Relaxed crystal structures

NaLiPbO3 (C2/c), relaxed in r2SCAN:
{"group": "C2/c", "cell": {"a": 5.738, "b": 9.554, "c": 5.689, "beta": 113.81}, "sites": [["Na", "4e", 0, 0.2456, 0.25], ["Li", "4e", 0, 0.9231, 0.25], ["Pb", "4e", 0, 0.5887, 0.25], ["O", "4c", 0.25, 0.25, 0], ["O", "8f", 0.2341, 0.4335, 0.5283]]}

LiPbBO3 (P-1), relaxed in r2SCAN:
{"group": "P-1", "cell": {"a": 4.998, "b": 5.029, "c": 8.233, "alpha": 81.77, "beta": 94.43, "gamma": 120.44}, "sites": [["Li", "2i", 0.1948, 0.9696, 0.0983], ["Pb", "2i", 0.847, 0.2269, 0.3183], ["B", "2i", 0.5106, 0.6178, 0.1736], ["O", "2i", 0.788, 0.8958, 0.1428], ["O", "2i", 0.2477, 0.6339, 0.1907], ["O", "2i", 0.4971, 0.3358, 0.1934]]}

LiSnBO3 (P-1), relaxed in r2SCAN:
{"group": "P-1", "cell": {"a": 4.897, "b": 4.911, "c": 8.072, "alpha": 82.91, "beta": 94.79, "gamma": 120.59}, "sites": [["Li", "2i", 0.1954, 0.9564, 0.0988], ["Sn", "2i", 0.8555, 0.2331, 0.3227], ["B", "2i", 0.518, 0.6132, 0.1757], ["O", "2i", 0.7903, 0.9094, 0.1485], ["O", "2i", 0.2369, 0.6051, 0.1913], ["O", "2i", 0.5293, 0.3382, 0.1891]]}

LiZnAsO3 (P-1), relaxed in r2SCAN:
{"group": "P-1", "cell": {"a": 5.312, "b": 5.324, "c": 6.998, "alpha": 70.93, "beta": 103.24, "gamma": 121.95}, "sites": [["Li", "2i", 0.1546, 0.9159, 0.156], ["As", "2i", 0.8235, 0.184, 0.3217], ["Zn", "2i", 0.474, 0.611, 0.1503], ["O", "2i", 0.8436, 0.9982, 0.1592], ["O", "2i", 0.1489, 0.5385, 0.2691], ["O", "2i", 0.554, 0.2859, 0.1606]]}

LiBeSbO3 (P-1), relaxed in r2SCAN:
{"group": "P-1", "cell": {"a": 5.094, "b": 5.088, "c": 7.496, "alpha": 75.31, "beta": 100.52, "gamma": 121.17}, "sites": [["Li", "2i", 0.1658, 0.9238, 0.116], ["Sb", "2i", 0.8355, 0.2098, 0.2991], ["Be", "2i", 0.4934, 0.6207, 0.1125], ["O", "2i", 0.8115, 0.9302, 0.1538], ["O", "2i", 0.2139, 0.5707, 0.2079], ["O", "2i", 0.5476, 0.3229, 0.1267]]}

LiBiBeO3 (P-1), relaxed in r2SCAN:
{"group": "P-1", "cell": {"a": 5.188, "b": 5.149, "c": 7.514, "alpha": 76.78, "beta": 98.82, "gamma": 121.38}, "sites": [["Li", "2i", 0.1656, 0.9269, 0.1086], ["Bi", "2i", 0.8268, 0.2138, 0.3056], ["Be", "2i", 0.4956, 0.6232, 0.1123], ["O", "2i", 0.8161, 0.9199, 0.1575], ["O", "2i", 0.2274, 0.5915, 0.2112], ["O", "2i", 0.534, 0.3211, 0.1233]]}

LiBeSbO3 (P-1), relaxed in r2SCAN:
{"group": "P-1", "cell": {"a": 5.085, "b": 5.091, "c": 7.628, "alpha": 97.86, "beta": 76.31, "gamma": 121.24}, "sites": [["Li", "2i", 0.1157, 0.9625, 0.112], ["Sb", "2i", 0.7039, 0.3125, 0.293], ["Be", "2i", 0.4447, 0.6595, 0.1104], ["O", "2i", 0.7458, 0.9839, 0.1507], ["O", "2i", 0.1235, 0.6435, 0.2048], ["O", "2i", 0.4932, 0.3666, 0.1231]]}

LiGeBO3 (P-1), relaxed in r2SCAN:
{"group": "P-1", "cell": {"a": 4.758, "b": 4.781, "c": 7.481, "alpha": 83.73, "beta": 97.35, "gamma": 120.67}, "sites": [["Li", "2i", 0.2062, 0.951, 0.108], ["Ge", "2i", 0.8914, 0.2525, 0.3312], ["B", "2i", 0.5402, 0.6158, 0.193], ["O", "2i", 0.8037, 0.9265, 0.1611], ["O", "2i", 0.2414, 0.5869, 0.2061], ["O", "2i", 0.5724, 0.3456, 0.2041]]}
